Relaxed structures: amorphous Ge40S37.2Se22.8

A learned potential made each cell by melting and quenching, and set its density. DFT then relaxed only the atoms.

A cell of the glass (Ge32S30Se18), relaxed in r2SCAN-D3:
80
Lattice="12.9697 0 0 0 12.9697 0 0 0 12.9697" pbc="T T T"
Ge 1.37 1.118 0.037
Ge 11.742 10.588 0.074
S 3.278 0.14 0.439
S 1.116 5.837 0.367
Se 6.269 1.547 0.472
Ge 2.296 7.748 0.681
Se 1.271 9.874 0.853
S 11.154 7.819 1.519
Ge 9.074 12.672 1.497
S 7.934 4.94 1.608
Se 0.235 2.295 1.733
Ge 7.799 2.768 2.042
Ge 7.315 10.433 1.988
S 4.855 10.743 2.138
Se 11.026 11.439 2.207
S 9.688 1.773 2.384
Ge 3.962 0.029 2.795
Se 3.049 7.247 2.865
S 6.69 7.986 2.959
Ge 4.699 8.861 3.369
S 1.825 12.177 3.538
Ge 11.781 7.207 3.631
Ge 0.847 1.203 3.734
Se 6.372 2.833 3.948
Se 12.877 5.109 3.883
Se 8.166 10.972 4.331
S 9.682 7.373 4.409
S 0.084 8.808 4.583
Se 2.422 2.69 4.796
S 12.093 0.752 4.989
Ge 7.267 8.714 5.234
S 9.801 3.882 5.308
S 4.845 9.104 5.572
Ge 7.895 2.747 5.788
Ge 0.368 11.937 5.846
Se 5.012 0.076 6.019
Ge 9.605 5.933 6.109
Ge 7.164 12.207 6.146
Ge 0.402 5.218 6.223
S 8.772 0.786 6.347
Ge 3.511 11.092 6.55
S 2.419 5.963 6.601
Ge 12.407 8.827 6.749
Ge 6.041 5.467 6.871
Ge 1.834 2.199 7.051
S 10.817 10.268 7.124
Se 11.635 6.512 7.393
S 6.716 3.351 7.515
S 8.101 6.511 7.545
S 1.58 0.104 7.607
Se 12.82 3.363 7.562
Se 7.64 10.634 7.889
S 1.137 8.952 8.195
S 3.497 3.092 8.318
Ge 2.502 5.308 8.9
Se 4.885 6.383 9.017
Se 4.014 10.764 8.976
Ge 11.054 11.115 9.341
Ge 6.122 11.56 9.485
S 6.86 0.742 9.655
Ge 9.828 7.908 9.964
Ge 0.123 9.742 10.098
Ge 3.541 1.605 10.274
S 9.477 9.979 10.626
S 12.218 7.638 10.84
S 7.754 3.744 10.926
Se 1.646 2.735 11.306
Ge 5.32 6.511 11.423
Ge 5.595 3.126 11.513
Ge 1.926 11.02 11.588
Ge 7.459 0.132 11.71
S 6.417 11.12 11.696
Se 7.601 7.304 11.913
Se 3.836 8.313 11.916
S 0.054 12.511 11.998
S 9.567 0.196 12.205
S 10.772 4.882 12.155
Ge 8.536 5.144 12.46
S 4.725 4.866 12.736
Ge 12.061 6.609 12.838

A cell of the glass (Ge32S30Se18), relaxed in r2SCAN-D3:
80
Lattice="12.9697 0 0 0 12.9697 0 0 0 12.9697" pbc="T T T"
S 2.775 12.103 0.012
Se 5.142 9.348 0.116
Ge 9.11 7.506 0.19
S 10.659 9.039 0.294
Se 10.447 2.189 0.62
Ge 2.919 1.171 0.81
Ge 1.097 10.993 1.22
Se 0.699 2.07 1.311
Ge 10.492 4.453 1.38
Ge 5.556 5.989 1.508
Ge 6.407 12.284 1.519
Se 12.36 5.719 1.946
Ge 6.25 2.674 1.971
Ge 1.625 4.528 1.995
Se 7.653 7.561 2.088
S 4.658 1.044 2.308
Ge 4.561 9.49 2.405
S 11.04 12.125 2.491
Ge 10.163 1.193 2.756
S 9.018 4.398 2.997
S 2.449 9.95 2.996
Se 7.744 1.011 3.211
S 5.549 4.344 3.186
S 4.544 7.43 3.341
Ge 2.066 7.505 3.271
S 5.974 10.862 3.348
Se 11.829 8.989 3.605
Ge 0.484 2.062 3.71
Ge 9.329 6.556 3.805
S 1.539 0.146 4.096
S 1.612 3.84 4.255
S 11.315 2.148 4.435
Ge 11.295 11.136 4.51
S 9.254 10.999 5.458
S 1.775 7.61 5.58
Ge 12.573 7.976 5.643
Se 7.833 5.448 5.773
S 11.691 5.912 5.891
Ge 2.488 0.521 6.11
Se 4.786 1.073 6.119
Se 4.1 5.154 6.247
S 5.633 8.701 6.369
S 8.462 1.234 6.514
Ge 12.705 11.304 6.588
Ge 5.882 6.547 6.846
Se 2.069 11.295 6.961
S 1.259 2.032 7.1
Ge 9.842 5.828 7.148
Ge 9.41 12.314 7.251
S 12.118 9.279 7.388
Ge 4.478 3.049 7.525
Se 11.576 12.752 8.087
Ge 8.635 2.542 8.278
S 10.369 3.957 8.264
Se 9.468 7.678 8.468
Se 6.623 3.681 8.602
Ge 5.641 9.23 8.603
S 8.029 11.303 8.696
Ge 2.523 2.266 9.078
Ge 2.362 6.573 9.072
S 5.836 6.894 9.085
Se 1.144 4.354 9.226
Ge 8.094 6.333 10.015
S 0.207 7.24 9.971
S 2.943 9.629 10.045
S 9.249 1.487 10.138
Ge 7.85 12.733 10.472
Ge 0.555 9.522 10.571
Se 5.572 0.121 10.858
Ge 5.266 2.618 11.125
Ge 9.899 9.924 11.149
S 7.928 8.285 11.401
Ge 0.806 5.478 11.498
Se 3.344 6.221 11.59
Ge 3.216 8.559 11.954
S 8.806 11.723 12.199
S 3.272 2.749 12.356
S 9.732 5.475 12.476
Se 6.992 3.255 12.851
S 1.208 8.918 12.911

A cell of the glass (Ge31S29Se18), relaxed in r2SCAN-D3:
78
Lattice="12.865 0 0 0 12.865 0 0 0 12.865" pbc="T T T"
Ge 0.995 6.274 0.333
S 2.249 8.097 0.316
S 5.856 3.139 0.407
Ge 10.455 5.178 0.462
S 11.042 3.057 0.807
Se 2.07 4.086 1.015
Ge 10.59 12.097 1.25
S 11.953 6.555 1.442
Se 8.443 5.755 1.566
S 11.589 10.083 1.757
Ge 4.408 3.799 1.88
S 1.86 11.322 2.098
Ge 2.36 9.178 2.293
Se 4.721 9.125 2.633
Ge 4.879 11.766 2.625
Se 5.181 5.781 2.919
Ge 0.527 4.151 3.165
S 7.221 11.859 3.248
S 4.025 2.093 3.278
Se 7.664 2.764 3.535
Se 0.572 1.746 3.681
S 1.028 8.246 3.843
Ge 12.236 9.874 3.863
Ge 6.557 4.612 4.492
Se 10.985 4.31 4.612
S 2.289 4.948 4.777
Se 10.112 0.399 4.876
Se 10.271 9.33 5.042
S 4.239 11.606 5.058
Ge 11.724 2.1 5.239
Ge 3.604 3.142 5.211
S 7.918 6.164 5.298
Ge 4.417 9.151 5.3
Ge 6.515 11.567 5.282
Se 0.227 11.526 5.368
Ge 8.253 1.697 5.561
Se 6.799 9.407 6.078
S 5.382 3.942 6.247
Ge 11.962 7.235 6.168
Ge 9.448 4.891 6.34
S 2.773 1.664 6.589
S 6.898 0.374 6.705
Ge 1.073 5.387 6.751
Ge 1.672 9.94 6.915
Ge 11.224 10.686 6.976
S 8.709 3.045 7.292
S 12.186 1.889 7.431
Ge 1.253 3.022 7.553
S 12.633 8.84 7.83
Se 10.43 6.312 7.883
S 2.818 6.22 8.052
Ge 4.09 11.306 8.354
S 1.827 11.609 8.532
Se 6.389 7.305 8.949
S 7.751 10.643 9.426
S 4.958 0.406 9.463
S 1.858 3.024 9.731
Se 6.382 3.474 9.732
Ge 2.323 5.214 9.922
Se 9.672 0.817 10.279
Ge 6.534 9.089 10.48
Ge 6.111 5.587 10.575
Ge 11.551 11.894 10.651
Se 4.299 9.951 10.83
Se 0.334 6.077 10.944
Se 9.868 5.833 11.13
Ge 8.358 11.912 11.155
Ge 4.508 2.909 11.312
S 3.968 5.604 11.441
Ge 4.849 12.241 11.364
Ge 11.663 2.302 11.598
Ge 7.793 6.379 12.236
S 9.988 10.714 12.153
S 7.274 8.553 12.497
S 12.489 0.204 12.609
S 3.303 0.279 12.633
Ge 1.677 11.457 12.613
S 6.736 12.367 12.605

A cell of the glass (Ge32S29Se18), relaxed in r2SCAN-D3:
79
Lattice="12.9156 0 0 0 12.9156 0 0 0 12.9156" pbc="T T T"
Se 0.328 6.495 0.354
Ge 1.811 8.8 0.595
Ge 8.684 4.781 0.693
Ge 8.757 7.46 0.695
S 6.565 4.01 0.87
Se 3.543 11.607 0.918
S 3.446 4.624 1.281
Ge 5.409 5.919 1.427
S 10.248 1.206 1.648
S 0.074 11.315 1.777
S 1.168 1.758 1.918
Ge 1.866 12.567 2.303
Ge 9.483 3.206 2.52
Ge 12.099 1.598 2.912
Se 9.788 10.742 3.021
S 10.973 7.262 3.248
Se 6.275 12.804 3.176
S 7.4 8.24 3.471
Ge 5.703 2.413 3.631
Se 11.543 3.756 3.615
S 4.312 9.549 3.606
Se 1.456 6.14 3.667
Ge 12.014 11.11 3.749
Ge 9.466 8.699 4.113
S 5.176 5.61 4.157
S 8.042 2.699 4.279
Ge 4.594 11.614 4.336
S 2.595 12.654 4.383
S 12.136 0.231 4.699
Ge 12.641 7.394 4.735
Ge 8.377 0.302 4.938
Ge 3.278 6.622 5.175
Ge 6.723 6.936 5.186
Se 0.216 9.684 5.298
S 8.501 5.631 5.645
Ge 3.608 9.011 5.797
Se 4.928 2.252 6.106
S 9.501 9.093 6.309
Ge 6.504 0.498 6.725
Se 5.011 11.57 6.655
Se 12.029 6.277 6.758
Ge 9.773 6.974 6.915
Ge 10.802 2.361 7.033
Se 5.76 8.111 6.958
Ge 5.509 4.488 7.25
Se 2.96 5.235 7.159
Se 10.099 12.843 7.311
S 8.887 3.035 8.269
S 0.594 11.747 8.368
S 1.912 8.438 8.489
S 2.851 1.565 8.603
S 6.709 0.254 9.005
Ge 8.809 0.963 8.976
S 9.186 6.334 8.957
Ge 3.628 6.88 9.08
Se 12.166 2.506 9.238
Ge 0.892 0.809 9.407
S 5.564 3.874 9.515
S 8.999 10.07 9.49
Ge 1.752 10.308 9.684
Ge 3.736 2.88 10.178
Ge 9.053 8.077 10.319
S 3.721 11.202 10.275
Ge 6.821 10.243 10.478
Se 2.059 4.611 10.584
S 9.644 0.396 11.007
Ge 12.624 7.369 10.964
Se 7.113 7.671 11.633
Se 0.35 9.818 11.555
Se 0.896 0.546 11.737
S 9.413 3.939 11.654
Ge 11.025 2.279 11.795
Ge 3.125 12.737 11.802
S 4.427 1.619 11.921
S 10.531 7.949 11.991
S 3.495 7.733 12.184
Ge 7.705 0.598 12.472
S 7.037 11.411 12.492
Ge 2.512 5.793 12.615

A cell of the glass (Ge31S29Se18), relaxed in r2SCAN-D3:
78
Lattice="12.865 0 0 0 12.865 0 0 0 12.865" pbc="T T T"
Ge 9.114 2.887 0.109
Ge 11.958 0.243 0.328
Ge 11.242 5.841 0.428
Se 1.794 8.555 0.599
Ge 8.243 12.425 0.777
Ge 6.034 4.577 0.869
Se 3.49 4.86 1.035
S 9.36 4.831 1.147
Se 10.396 11.464 1.145
S 11.031 7.884 1.345
Se 6.535 10.91 1.511
Se 0.25 5.089 1.673
Se 8.08 1.658 1.821
Ge 7.085 7.565 1.898
Ge 0.275 7.451 1.964
S 4.876 8.326 2.024
S 0.195 1.033 2.068
Ge 2.546 1.264 2.054
S 2.925 11.826 2.265
S 6.435 5.521 3.061
Ge 4.956 11.803 3.112
Ge 4.227 6.419 3.167
S 5.616 0.94 3.875
S 0.884 8.298 3.94
Ge 8.421 10.434 4.329
Ge 10.916 2.186 4.352
S 10.683 6.246 4.625
S 2.176 1.413 4.744
S 7.776 8.263 4.744
S 4.907 10.372 4.873
Ge 0.665 12.249 4.855
Se 8.697 2.521 5.236
Se 10.978 10.114 5.199
Se 1.277 4.898 5.257
Ge 12.015 7.867 5.251
Ge 11.792 4.397 5.393
Ge 4.218 0.991 5.625
S 11.955 0.81 6.127
S 4.408 3.117 6.462
Ge 3.929 11.521 6.547
S 3.467 7.736 6.607
Ge 1.698 3.03 6.75
S 7.926 11.1 6.745
Ge 7.321 8.821 6.83
Se 1.643 11.203 6.878
Ge 9.272 3.152 7.404
S 12.539 7.971 7.382
Ge 9.942 10.22 7.393
Se 11.297 4.284 7.779
Se 7.538 4.686 8.045
Ge 1.751 7.366 8.013
Ge 5.092 8.511 7.974
S 9.127 8.282 8.111
Ge 11.539 0.65 8.396
Ge 5.71 3.25 8.379
Se 4.778 10.767 8.644
S 9.431 1.31 8.699
S 6.178 1.115 8.85
S 1.535 5.294 8.779
Se 2.766 0.642 9.125
Se 11.274 11.196 9.052
S 5.548 7.124 9.564
S 1.658 8.426 9.952
Ge 0.637 0.992 10.177
Se 4.497 4.185 10.15
Ge 3.444 2.172 10.795
Ge 1.197 6.318 10.819
Se 11.647 5.879 10.977
Ge 6.69 1.314 11.058
S 7.763 3.258 11.244
S 8 12.424 11.413
S 1.408 2.685 11.547
S 0.349 12.112 11.619
Ge 5.137 8.108 11.729
Se 11.041 2.039 11.947
S 4.815 1.164 12.279
S 6.692 6.545 12.522
Ge 3.064 6.741 12.452

A cell of the glass (Ge32S30Se18), relaxed in r2SCAN-D3:
80
Lattice="12.9697 0 0 0 12.9697 0 0 0 12.9697" pbc="T T T"
Ge 2.144 0.196 0.035
S 4.533 0.367 0.139
S 8.163 1.85 0.23
Ge 12.809 3.489 0.4
Se 7.354 5.769 0.418
Ge 4.653 11.17 0.434
Ge 6.642 3.514 0.468
Ge 11.199 9.893 1.031
S 9.276 10.987 1.088
S 11.66 1.777 1.398
S 1.887 2.764 1.603
Se 12.78 5.573 1.654
Ge 9.662 2.452 1.912
Ge 8.166 9.063 1.99
Se 0.013 11.061 2.12
Ge 7.058 0.593 2.24
Se 10.524 7.936 2.224
Se 5.719 2.883 2.538
S 9.315 4.515 2.504
Se 5.371 10.273 2.54
S 3.517 5.757 2.782
Ge 1.577 4.672 2.862
S 8.961 1.139 3.519
S 2.891 12.818 3.612
Ge 1.696 9.735 3.763
Se 6.534 6.406 4.001
S 0.504 7.701 4.033
Ge 7.617 3.881 4.073
Ge 11.724 11.879 4.251
S 8.258 9.562 4.427
Ge 4.561 11.584 4.401
S 12.753 1 4.646
Ge 10.616 8.962 4.552
Ge 4.457 5.511 4.802
S 0.971 4.312 4.99
S 6.053 0.146 5.075
Se 9.991 6.579 5.324
Ge 1.523 12.895 5.439
S 4.757 3.441 5.561
S 0.569 10.845 5.616
Ge 1.262 6.442 5.675
S 4.052 9.95 5.802
Ge 7.685 7.757 5.889
S 3.398 6.709 6.355
Se 9.274 12.63 6.559
Ge 9.497 2.98 6.713
Ge 6.978 12.678 7.075
Se 7.679 4.827 7.223
Se 2.664 0.764 7.283
Ge 11.134 6.114 7.398
S 0.217 6.977 7.582
S 11.385 3.964 7.673
Ge 5.32 3.872 7.792
Ge 4.286 10.66 8.03
S 6.566 10.825 8.152
Se 12.255 0.738 8.383
Se 6.215 1.562 8.521
Ge 10.297 12.494 8.703
Ge 8.618 2.244 9.019
Se 1.064 10.353 9.05
S 10.041 7.041 9.12
S 4.081 8.618 9.069
S 10.443 10.393 9.297
Ge 2.707 12.202 9.276
Ge 8.376 5.595 9.359
S 6.659 6.897 9.91
S 9.073 0.465 10.299
S 8.747 3.837 10.632
Ge 12.288 10.685 10.566
Ge 12.276 1.507 10.77
S 1.898 1.675 11.125
Ge 4.138 9.109 11.206
Se 5.18 3.541 11.545
Ge 5.737 5.894 11.665
S 5.992 10.15 11.92
S 12.185 12.42 11.91
Se 12.064 8.832 12.072
Ge 2.127 3.722 12.241
Se 3.73 6.991 12.202
Se 2.532 10.357 12.545
